Relaxed structures from a DFT study of these cases:
- W on Ga's site with added F near the interface of amorphous Al2O3 on amorphous InGaZnO4
- W on Ga's site near the interface of amorphous Al2O3 on amorphous InGaZnO4

They can include metastable forms and reference structures, such as a clean host or a free molecule. Learned potentials proposed many of the starting structures, and made any amorphous part.

A periodic cell (Al52FGa19In20O158WZn20, charge +2), relaxed in r2SCAN:
271
Lattice="11 0 0 0 11 0 0 0 25.6374" pbc="T T T"
O 7.548 9.486 0.224
O 0.261 9.923 0.225
Ga 8.294 3.756 0.304
In 2.557 3.945 0.516
O 5.671 7.189 0.649
Zn 6.959 0.269 0.706
Zn 3.545 0.554 0.695
In 9.394 9.1 1.018
Ga 5.676 5.304 1.062
O 8.952 5.334 1.085
In 3.556 7.508 1.095
O 1.381 7.732 1.15
O 5.826 3.249 1.17
In 10.935 6.143 1.157
O 3.823 5.381 1.35
O 9.086 2.667 1.601
Zn 10.986 2.904 1.645
O 0.405 0.975 1.74
O 3.091 2.191 1.703
O 3.293 9.895 1.704
Zn 1.423 9.662 1.826
O 0.927 4.484 2.181
O 5.803 0.31 2.385
O 8.743 10.647 2.397
O 9.621 7.56 2.501
Ga 5.739 2.146 2.563
O 6.37 5.581 2.849
Zn 8.42 5.837 2.928
Ga 10.311 0.332 3.051
O 4.265 7.727 3.096
Ga 2.831 2.033 3.492
Zn 8.84 2.921 3.487
O 0.345 9.752 3.473
In 4.196 9.908 3.58
O 1.014 6.708 3.73
O 7.123 2.17 3.804
O 4.578 2.718 3.918
Zn 4.945 4.735 3.928
Ga 10.701 7.988 3.932
Ga 1.294 4.871 3.989
In 7.324 10.946 4.065
O 9.386 4.587 4.228
O 1.581 3.016 4.348
Zn 2.842 7.113 4.251
In 6.011 7.356 4.263
O 2.9 0.463 4.476
O 10.067 1.499 4.456
O 5.968 9.428 4.515
O 3.176 5.189 4.586
O 7.92 6.912 4.922
O 2.877 8.843 5.108
Zn 1.458 10.131 5.055
O 8.74 10.06 5.357
Ga 5.819 2.507 5.451
O 6.191 4.331 5.499
Zn 0.175 2.916 5.687
O 10.652 8.154 5.738
O 6.694 0.98 5.927
In 8.306 5.024 5.92
O 0.86 4.903 5.961
O 5.017 6.85 6.088
In 9.697 0.551 6.39
In 2.821 4.111 6.434
In 8.652 8.248 6.472
Zn 2.928 0.954 6.638
O 4.269 2.442 6.61
Zn 0.282 6.566 6.71
O 0.689 10.749 6.715
In 3.828 8.306 6.898
O 9.815 2.612 7.068
O 1.627 2.472 7.164
O 4.154 10.439 7.21
Zn 5.692 5.395 7.27
O 9.389 6.346 7.332
O 1.701 7.726 7.598
O 7.037 8.834 7.633
In 6.399 10.854 7.591
O 7.484 4.42 7.758
Ga 0.76 9.339 7.903
O 8.483 0.418 8.113
O 4.036 4.571 8.104
In 8.121 2.559 8.508
Ga 4.474 2.69 8.565
O 6.134 1.866 8.668
In 0.285 3.009 8.747
O 10.124 9.055 8.746
Zn 8.602 5.549 8.968
O 4.178 8.355 9.005
O 5.973 6.151 9.149
Ga 3.901 10.264 9.098
O 3.465 1.166 9.235
O 1.966 9.819 9.293
In 6.327 8.173 9.462
O 9.483 3.835 9.648
Zn 2.151 7.664 9.553
O 5.771 10.343 9.662
O 10.977 1.216 9.779
In 9.429 10.879 9.927
Zn 1.73 0.614 10.015
O 1.71 3.808 10.047
Ga 4.591 5.336 10.046
O 8.297 7.107 10.211
Ga 9.987 7.926 10.312
O 4.597 3.49 10.353
O 0.451 6.867 10.391
Zn 6.189 1.097 10.548
O 8.117 1.448 10.568
O 3.137 6.414 10.642
Ga 3.018 3.019 11.197
O 9.833 9.438 11.402
In 1.198 5.249 11.555
In 9.178 2.827 11.661
Zn 7.386 6.095 11.715
O 2.379 1.343 11.774
O 5.398 6.029 11.822
Ga 4.144 7.548 11.801
O 3.233 9.34 11.775
O 5.806 8.637 11.851
O 5.23 1.378 12.178
O 0.047 3.298 12.327
Zn 3.911 0.043 12.367
O 8.248 4.567 12.373
O 2.85 4.246 12.546
O 10.168 0.792 12.8
Ga 0.894 1.492 12.9
O 8.037 7.617 13.13
Ga 10.553 9.889 13.089
Zn 4.386 5.043 13.347
Ga 2.298 8.936 13.333
O 3.344 7.274 13.421
O 0.567 8.253 13.368
O 0.362 5.527 13.476
W 6.627 8.579 13.485
Ga 5.952 2.161 13.642
O 7.821 2.215 13.668
O 1.385 10.683 13.756
O 5.927 3.967 13.954
Al 7.813 4.118 14.026
O 7.103 10.204 14.023
Al 0.078 3.915 14.125
F 4.762 10.435 14.162
O 1.059 2.456 14.387
Al 0.527 6.888 14.512
O 9.621 9.974 14.644
O 5.713 7.773 14.813
In 9.192 1.052 14.881
O 9.433 3.74 14.859
O 7.483 5.604 15.046
O 2.891 9.091 15.12
O 5.42 1.559 15.341
Al 3.539 7.434 15.314
O 4.217 5.728 15.361
O 1.921 6.609 15.526
Al 6.074 10.897 15.484
O 10.186 7.148 15.593
Al 1.838 10.411 15.579
O 3.107 3.378 15.853
Al 5.88 5.579 15.877
O 0.661 4.221 16.034
Al 9.902 8.909 15.995
Al 1.436 2.461 16.121
Al 2.437 4.993 16.08
Al 8.61 6.477 16.127
O 7.701 0.262 16.227
O 2.266 0.922 16.279
O 8.261 8.281 16.348
O 0.474 9.621 16.421
O 10.542 1.829 16.48
Al 4.615 2.728 16.451
Al 9.832 3.524 16.681
O 5.543 9.675 16.711
O 5.788 4.067 16.847
Al 6.712 8.386 17.091
O 8.87 5.065 17.207
O 3.879 7.636 17.233
O 8.103 2.678 17.253
O 6.624 6.561 17.274
Al 7.323 4.134 17.701
Al 7.851 1.03 17.8
O 2.5 5.198 17.837
Al 4.2 9.262 17.83
O 2.754 10.135 17.763
O 4.297 1.876 17.938
O 1.55 2.549 18.044
Al 1.004 9.554 18.133
Al 2.633 0.985 18.167
Al 2.742 6.844 18.367
O 10.32 3.479 18.499
Al 10.867 1.744 18.646
O 1.375 7.897 18.561
O 10.218 9.069 18.646
O 6.444 0.461 18.693
Al 1.168 4.269 18.672
O 0.881 0.2 18.832
O 9.309 0.743 18.752
O 6.864 8.54 18.816
O 0.124 5.709 18.9
Al 9.475 5.019 19.23
Al 7.208 6.755 19.159
O 7.436 4.735 19.334
O 8.948 6.791 19.282
Al 10.705 7.409 19.29
Al 5.09 1.471 19.512
O 4.58 9.294 19.629
Al 9.463 10.263 19.712
O 3.326 0.856 19.92
Al 6.377 9.967 19.893
O 3.471 6.712 19.965
O 5.949 6.384 20.346
O 0.439 1.912 20.445
O 1.893 4.218 20.356
O 5.982 2.78 20.454
O 7.988 10.225 20.601
Al 0.971 0.196 20.732
Al 6.125 4.608 20.81
Al 4.85 7.749 20.777
O 2.039 9.732 20.837
O 5.543 0.334 20.933
O 9.757 4.691 20.956
O 0.089 7.446 21.021
Al 3.735 10.419 20.981
Al 2.947 5.459 21.085
O 10.447 10.371 21.118
Al 1.293 2.98 21.494
O 6.208 8.771 21.5
O 4.379 4.561 21.649
Al 6.59 1.648 21.843
Al 0.052 5.764 21.84
Al 1.64 8.165 21.783
O 3.608 8.278 22.009
O 1.83 6.281 22.171
Al 7.588 9.619 22.208
O 8.249 2.342 22.264
O 7.173 4.856 22.303
Al 8.852 4.186 22.406
O 1.006 0.477 22.545
O 2.689 2.454 22.515
O 0.446 3.984 22.643
O 3.852 10.919 22.79
Al 4.131 3.368 22.94
Al 10.61 10.248 22.898
O 9.066 9.078 23.034
O 6.982 0.113 23.06
O 5.597 2.396 23.144
O 9.772 5.924 23.107
Al 2.47 0.858 23.329
O 0.77 8.858 23.283
O 5.013 6.457 23.573
Al 4.135 7.929 23.644
Al 6.564 5.768 23.706
Al 9.271 7.45 23.778
Al 5.335 10.842 23.775
Al 8.689 1.718 23.883
O 9.998 0.546 24.2
O 9.313 3.537 24.211
O 7.567 7.169 24.202
Al 0.098 3.948 24.338
O 5.348 9.133 24.265
O 4.044 3.481 24.706
O 2.83 8.068 24.792
O 2.145 0.541 24.991
Al 5.706 2.655 25.03
Al 1.04 8.397 25.018
O 6.678 4.613 25.089
O 7.494 1.967 25.198
O 0.993 5.167 25.216
O 10.27 7.658 25.233
Al 6.541 8.225 25.209
O 5.191 0.822 25.264
O 0.602 2.596 25.355
Al 0.436 0.762 25.506

A periodic cell (Al52FGa19In20O158WZn20, charge +2), relaxed in r2SCAN:
271
Lattice="11 0 0 0 11 0 0 0 25.6374" pbc="T T T"
O 7.559 9.477 0.221
O 0.276 9.918 0.241
Ga 8.307 3.747 0.305
In 2.574 3.935 0.511
Zn 6.989 0.261 0.719
Zn 3.574 0.531 0.704
O 5.689 7.182 0.665
In 9.401 9.091 1.02
Ga 5.693 5.293 1.061
O 8.966 5.323 1.092
In 3.571 7.492 1.1
O 5.846 3.238 1.167
In 10.943 6.139 1.168
O 1.392 7.72 1.163
O 3.84 5.365 1.357
O 9.098 2.656 1.601
Zn 10.995 2.903 1.645
O 0.422 0.976 1.749
O 3.114 2.181 1.695
O 3.295 9.882 1.715
Zn 1.427 9.642 1.845
O 0.932 4.481 2.185
O 5.799 0.299 2.382
O 8.732 10.654 2.381
O 9.606 7.559 2.515
Ga 5.726 2.135 2.556
O 6.374 5.571 2.853
Zn 8.419 5.832 2.93
Ga 10.302 0.335 3.036
O 4.257 7.709 3.104
Ga 2.825 2.027 3.478
Zn 8.823 2.922 3.479
O 0.318 9.745 3.472
In 4.189 9.889 3.593
O 0.982 6.703 3.745
O 7.112 2.163 3.798
O 4.569 2.715 3.911
Zn 4.927 4.733 3.916
Ga 1.273 4.864 3.992
Ga 10.673 7.987 3.958
In 7.313 10.935 4.055
O 9.376 4.579 4.234
Zn 2.818 7.104 4.241
O 1.574 3.003 4.338
In 6.009 7.344 4.261
O 10.046 1.49 4.447
O 2.894 0.458 4.464
O 5.964 9.415 4.514
O 3.154 5.181 4.579
O 7.912 6.905 4.942
Zn 1.448 10.143 5.031
O 2.847 8.832 5.103
Ga 5.812 2.501 5.439
O 8.713 10.035 5.355
O 6.176 4.325 5.491
Zn 0.152 2.888 5.654
O 10.632 8.144 5.77
O 6.684 0.971 5.916
In 8.291 5.011 5.927
O 0.832 4.876 5.958
O 4.987 6.838 6.068
In 9.658 0.543 6.375
In 2.798 4.088 6.414
In 8.626 8.237 6.505
Zn 2.917 0.939 6.605
O 4.253 2.427 6.59
Zn 0.248 6.527 6.723
O 0.642 10.741 6.676
In 3.779 8.257 6.901
O 9.774 2.619 7.035
O 1.6 2.447 7.137
O 4.14 10.404 7.153
Zn 5.667 5.395 7.252
O 9.36 6.327 7.354
O 1.672 7.686 7.592
In 6.377 10.83 7.567
O 7.016 8.818 7.672
O 7.448 4.412 7.76
Ga 0.698 9.293 7.816
O 8.457 0.408 8.105
O 4.008 4.555 8.084
In 8.105 2.553 8.49
Ga 4.454 2.673 8.537
O 6.12 1.866 8.636
In 0.243 3.027 8.691
O 10.07 9.031 8.702
Zn 8.527 5.552 8.985
O 4.124 8.343 9.017
Ga 3.852 10.248 9.021
O 5.912 6.171 9.106
O 3.429 1.143 9.175
O 1.906 9.832 9.189
In 6.295 8.183 9.516
O 9.46 3.846 9.632
Zn 2.071 7.717 9.583
O 5.705 10.363 9.626
O 10.921 1.238 9.725
Zn 1.667 0.633 9.893
In 9.418 10.861 9.916
O 1.67 3.801 10.001
Ga 4.551 5.308 10.003
O 4.547 3.455 10.323
O 0.385 6.836 10.334
O 8.241 7.085 10.256
Ga 9.932 7.902 10.269
Zn 6.212 1.1 10.495
O 8.126 1.447 10.554
O 3.048 6.379 10.632
Ga 2.963 3.029 11.166
O 9.837 9.401 11.375
In 1.118 5.219 11.497
In 9.184 2.845 11.625
Ga 4.1 7.558 11.633
O 3.029 9.222 11.622
O 2.351 1.323 11.688
O 5.32 5.941 11.738
O 5.698 8.646 11.73
Zn 7.303 6.088 11.783
Zn 3.9 10.993 11.935
O 5.251 1.306 12.116
O 0.045 3.298 12.309
O 8.207 4.539 12.386
O 2.811 4.247 12.528
O 10.24 0.747 12.755
Ga 0.944 1.464 12.906
Ga 10.602 9.85 13.047
Zn 4.45 4.892 13.28
O 7.439 7.549 13.271
O 0.755 8.29 13.301
O 0.314 5.549 13.417
Ga 2.455 9.159 13.391
O 4.136 7.626 13.524
Ga 5.979 1.98 13.627
W 6.026 8.509 13.612
F 4.408 10.174 13.65
O 7.848 2.115 13.685
O 1.42 10.718 13.843
O 5.921 3.8 13.903
Al 7.78 4.034 14.032
Al 0.073 3.933 14.109
O 6.722 10.011 14.3
O 1.032 2.453 14.377
Al 0.574 6.927 14.417
O 9.543 9.93 14.532
O 9.429 3.722 14.846
In 9.316 1.054 14.856
O 7.456 5.529 15.061
O 2.864 9.04 15.21
O 5.414 1.416 15.345
O 4.198 5.651 15.31
O 2.01 6.59 15.335
O 10.189 7.185 15.443
Al 3.647 7.426 15.408
O 5.71 7.673 15.358
Al 1.841 10.382 15.699
O 3.109 3.34 15.832
Al 6.269 10.937 15.803
Al 5.85 5.623 15.898
Al 9.822 8.911 15.921
O 0.679 4.245 15.978
Al 2.47 4.98 16.009
Al 8.666 6.446 16.035
Al 1.432 2.473 16.114
O 7.908 0.286 16.318
O 2.248 0.935 16.304
Al 4.628 2.695 16.416
O 8.257 8.191 16.413
O 0.373 9.648 16.433
O 10.556 1.853 16.482
Al 9.823 3.539 16.689
O 5.78 4.035 16.793
O 5.526 9.725 16.831
Al 6.597 8.225 16.999
O 8.951 5.12 17.192
O 8.111 2.777 17.268
O 3.879 7.615 17.294
O 6.646 6.374 17.394
Al 7.314 4.282 17.657
O 2.7 10.111 17.714
O 2.471 5.224 17.776
Al 7.946 1.142 17.867
O 4.314 1.85 17.912
Al 4.164 9.262 17.873
O 1.566 2.57 18.053
Al 2.635 0.996 18.166
Al 0.938 9.558 18.151
Al 2.71 6.835 18.396
O 10.355 3.504 18.502
O 1.356 7.907 18.558
O 6.504 0.507 18.662
Al 10.918 1.783 18.702
Al 1.182 4.292 18.674
O 10.22 9.09 18.728
O 9.357 0.827 18.845
O 6.788 8.483 18.756
O 0.895 0.211 18.858
O 0.145 5.726 18.957
Al 7.224 6.755 19.187
Al 9.486 5.021 19.264
Al 10.695 7.423 19.342
O 7.492 4.711 19.355
O 8.958 6.795 19.364
Al 5.12 1.476 19.489
O 4.56 9.302 19.644
Al 9.483 10.309 19.747
Al 6.389 9.941 19.837
O 3.349 0.856 19.901
O 3.472 6.705 19.971
O 1.936 4.223 20.35
O 5.956 6.359 20.364
O 0.485 1.924 20.477
O 5.992 2.773 20.462
O 7.986 10.188 20.568
Al 0.988 0.201 20.767
Al 6.158 4.593 20.811
Al 4.86 7.737 20.776
O 5.568 0.32 20.896
O 2.059 9.741 20.864
O 9.795 4.669 20.983
Al 3.76 10.438 20.979
Al 2.974 5.459 21.108
O 0.112 7.456 21.063
O 10.447 10.411 21.161
Al 1.343 2.998 21.506
O 6.218 8.751 21.481
O 4.404 4.558 21.665
Al 6.604 1.63 21.838
Al 1.666 8.165 21.809
Al 0.078 5.761 21.862
O 3.623 8.249 22.022
O 1.853 6.276 22.191
Al 7.596 9.599 22.187
O 8.266 2.325 22.267
O 7.195 4.842 22.312
Al 8.867 4.171 22.414
O 2.727 2.441 22.518
O 1.029 0.472 22.579
O 0.503 3.992 22.661
O 3.882 10.917 22.787
Al 4.163 3.359 22.945
Al 10.625 10.246 22.927
O 6.99 0.092 23.039
O 9.073 9.07 23.032
O 5.622 2.38 23.148
O 9.794 5.914 23.126
Al 2.5 0.851 23.343
O 0.786 8.859 23.306
O 5.027 6.437 23.609
Al 6.583 5.756 23.711
Al 4.148 7.908 23.655
Al 9.286 7.445 23.781
Al 5.359 10.823 23.779
Al 8.713 1.712 23.887
O 10.014 0.537 24.222
O 9.338 3.524 24.21
O 7.583 7.158 24.206
Al 0.12 3.949 24.345
O 5.361 9.116 24.266
O 4.068 3.468 24.71
O 2.843 8.057 24.804
O 2.172 0.532 25.004
Al 5.726 2.635 25.032
Al 1.054 8.39 25.034
O 6.704 4.605 25.095
O 7.514 1.955 25.197
O 1.009 5.166 25.23
O 10.28 7.655 25.243
Al 6.554 8.211 25.211
O 5.214 0.805 25.267
O 0.628 2.593 25.36
Al 0.463 0.756 25.516

A periodic cell (Al52FGa19In20O158WZn20, charge +2), relaxed in r2SCAN:
271
Lattice="11 0 0 0 11 0 0 0 25.6374" pbc="T T T"
O 7.553 9.477 0.233
O 0.264 9.917 0.235
Ga 8.293 3.744 0.313
In 2.565 3.946 0.52
O 5.679 7.18 0.648
Zn 6.961 0.256 0.72
Zn 3.548 0.549 0.701
In 9.399 9.095 1.031
Ga 5.687 5.298 1.068
O 8.963 5.324 1.079
In 3.569 7.507 1.1
O 5.84 3.24 1.172
In 10.943 6.137 1.161
O 1.389 7.725 1.153
O 3.833 5.378 1.357
O 9.088 2.661 1.612
O 3.102 2.19 1.7
Zn 10.991 2.901 1.653
O 3.302 9.884 1.702
O 0.407 0.972 1.75
Zn 1.431 9.656 1.831
O 0.937 4.482 2.183
O 5.808 0.305 2.397
O 8.748 10.638 2.419
O 9.631 7.548 2.505
Ga 5.75 2.142 2.568
O 6.392 5.584 2.851
Zn 8.433 5.828 2.922
Ga 10.318 0.331 3.067
O 4.303 7.729 3.098
Ga 2.845 2.043 3.489
Zn 8.853 2.919 3.503
O 0.348 9.746 3.47
In 4.218 9.915 3.572
O 1.033 6.707 3.727
O 7.134 2.167 3.805
O 4.593 2.727 3.92
Zn 4.97 4.747 3.94
Ga 10.711 7.977 3.936
Ga 1.313 4.873 3.993
In 7.347 10.952 4.094
O 9.399 4.592 4.23
Zn 2.864 7.116 4.234
O 1.589 3.02 4.34
In 6.051 7.372 4.275
O 2.905 0.47 4.465
O 10.075 1.495 4.476
O 5.976 9.446 4.539
O 3.195 5.195 4.59
O 7.957 6.949 4.944
Zn 1.458 10.123 5.049
O 2.892 8.852 5.082
O 8.759 10.078 5.402
Ga 5.843 2.522 5.454
O 6.219 4.341 5.5
Zn 0.186 2.915 5.673
O 10.7 8.171 5.737
O 6.748 1.015 5.949
In 8.327 5.059 5.922
O 0.881 4.91 5.97
O 5.045 6.851 6.09
In 9.719 0.557 6.446
In 2.848 4.138 6.45
In 8.713 8.279 6.532
Zn 2.936 0.976 6.577
O 4.283 2.458 6.601
Zn 0.322 6.581 6.719
O 0.728 10.77 6.715
In 3.861 8.334 6.859
O 9.818 2.634 7.062
O 1.641 2.492 7.154
O 4.175 10.479 7.167
Zn 5.714 5.419 7.294
O 9.422 6.362 7.329
O 1.752 7.736 7.591
O 7.042 8.853 7.636
In 6.437 10.881 7.602
O 7.496 4.474 7.766
Ga 0.789 9.336 7.886
O 4.077 4.578 8.124
O 8.511 0.429 8.185
In 8.138 2.612 8.492
Ga 4.499 2.703 8.558
O 10.119 9.035 8.636
O 6.153 1.885 8.654
In 0.299 3.088 8.706
Zn 8.585 5.65 8.976
O 4.194 8.381 8.954
Ga 3.901 10.303 9.034
O 3.462 1.205 9.249
O 6.034 6.177 9.2
O 1.998 9.861 9.264
Zn 2.27 7.67 9.548
In 6.325 8.217 9.46
O 9.546 3.979 9.593
O 5.737 10.389 9.652
O 10.934 1.326 9.793
Zn 1.664 0.657 9.904
O 1.729 3.869 10.014
Ga 4.688 5.333 10.129
In 9.404 10.946 10.063
Ga 10.116 7.967 10.231
O 0.549 6.857 10.325
O 8.388 7.187 10.262
O 4.638 3.473 10.379
O 8.135 1.684 10.513
Zn 6.268 1.117 10.553
O 3.245 6.449 10.705
Ga 3.001 3.046 11.134
O 10.435 9.507 11.243
In 9.253 3.032 11.536
In 1.264 5.304 11.552
O 2.352 1.368 11.713
O 7.963 10.256 11.673
Zn 7.456 6.191 11.826
O 5.879 8.605 11.772
O 3.294 9.287 11.805
O 5.471 5.971 11.898
Ga 4.284 7.503 11.919
Zn 3.829 0.053 12.044
O 5.291 1.166 12.227
O 0.087 3.335 12.32
O 8.205 4.568 12.424
O 2.862 4.232 12.527
O 10.215 0.796 12.835
Ga 0.913 1.533 12.882
W 7.212 9.213 12.864
Ga 10.684 9.9 13.045
O 8.05 7.684 13.129
Zn 4.413 4.939 13.37
O 0.653 8.26 13.445
Ga 2.381 8.936 13.376
O 0.418 5.541 13.482
O 3.466 7.307 13.524
Ga 5.937 1.985 13.71
O 7.782 2.131 13.768
O 1.409 10.676 13.778
O 5.868 3.798 13.959
Al 7.745 4.03 14.046
Al 0.073 3.938 14.129
O 6.401 10.103 14.218
O 9.309 9.842 14.335
O 1.041 2.467 14.386
Al 0.54 6.887 14.544
In 9.271 1.081 14.838
O 9.417 3.744 14.841
O 7.381 5.534 15.051
O 3.052 9.181 15.127
O 5.324 1.383 15.394
O 4.138 5.648 15.381
Al 3.57 7.429 15.391
F 5.636 7.565 15.432
O 10.102 7.145 15.487
O 1.914 6.659 15.588
Al 1.845 10.38 15.628
Al 9.715 8.893 15.799
Al 6.193 10.895 15.814
O 3.069 3.345 15.871
Al 5.798 5.561 15.932
O 0.645 4.237 16.021
Al 1.403 2.466 16.125
Al 2.434 4.989 16.083
Al 8.567 6.43 16.061
O 7.864 0.221 16.279
O 2.21 0.922 16.288
O 8.148 8.205 16.335
O 0.301 9.642 16.3
O 10.516 1.837 16.456
Al 4.568 2.672 16.457
Al 9.8 3.532 16.682
O 5.74 3.996 16.841
O 5.477 9.667 16.829
Al 6.535 8.2 17.023
O 8.077 2.722 17.24
O 8.887 5.082 17.191
O 3.844 7.604 17.295
O 6.625 6.362 17.391
Al 7.289 4.21 17.682
O 2.63 10.077 17.669
Al 7.907 1.086 17.836
O 2.467 5.179 17.846
O 4.249 1.817 17.939
Al 4.102 9.245 17.87
O 1.516 2.538 18.058
Al 0.853 9.537 18.061
Al 2.575 0.957 18.166
Al 2.66 6.826 18.389
O 10.305 3.475 18.503
O 1.297 7.898 18.51
O 6.455 0.476 18.637
Al 10.87 1.759 18.706
Al 1.145 4.262 18.691
O 10.162 9.07 18.682
O 0.843 0.175 18.826
O 9.315 0.794 18.824
O 6.769 8.458 18.765
O 0.107 5.7 18.938
Al 7.192 6.727 19.19
Al 9.453 4.999 19.264
O 8.925 6.771 19.349
Al 10.661 7.404 19.315
O 7.462 4.679 19.365
Al 5.07 1.441 19.5
O 4.524 9.281 19.632
Al 9.45 10.28 19.733
Al 6.355 9.916 19.835
O 3.287 0.804 19.91
O 3.415 6.707 19.977
O 5.91 6.33 20.349
O 1.886 4.2 20.368
O 0.454 1.891 20.467
O 5.953 2.746 20.459
O 7.954 10.179 20.562
Al 0.971 0.165 20.744
Al 6.118 4.569 20.816
Al 4.825 7.715 20.768
O 5.532 0.295 20.889
O 2.023 9.701 20.856
O 9.766 4.654 20.981
O 0.087 7.43 21.036
Al 3.721 10.386 20.992
Al 2.935 5.44 21.104
O 10.423 10.383 21.141
Al 1.302 2.963 21.514
O 6.193 8.728 21.465
O 4.367 4.538 21.66
Al 6.577 1.611 21.839
Al 1.633 8.142 21.801
Al 0.051 5.743 21.856
O 3.606 8.259 22.017
O 1.824 6.263 22.195
Al 7.565 9.584 22.18
O 8.238 2.315 22.268
O 7.165 4.832 22.309
Al 8.839 4.162 22.416
O 2.696 2.428 22.523
O 1.008 0.452 22.558
O 0.465 3.97 22.661
O 3.856 10.902 22.791
Al 4.133 3.346 22.949
Al 10.599 10.235 22.913
O 6.958 0.079 23.028
O 9.047 9.063 23.023
O 5.594 2.367 23.147
O 9.771 5.909 23.12
Al 2.471 0.835 23.338
O 0.757 8.842 23.295
O 5.007 6.433 23.581
Al 4.137 7.909 23.648
Al 6.562 5.754 23.71
Al 9.271 7.441 23.781
Al 5.334 10.823 23.782
Al 8.697 1.711 23.889
O 9.996 0.531 24.211
O 9.314 3.519 24.21
O 7.566 7.155 24.2
Al 0.098 3.941 24.348
O 5.356 9.113 24.261
O 4.051 3.466 24.713
O 2.833 8.064 24.796
O 2.147 0.531 25
Al 5.711 2.638 25.035
Al 1.042 8.389 25.027
O 6.686 4.601 25.092
O 7.497 1.947 25.2
O 0.999 5.16 25.221
O 10.267 7.654 25.241
Al 6.551 8.215 25.21
O 5.196 0.804 25.27
O 0.599 2.587 25.363
Al 0.438 0.755 25.517
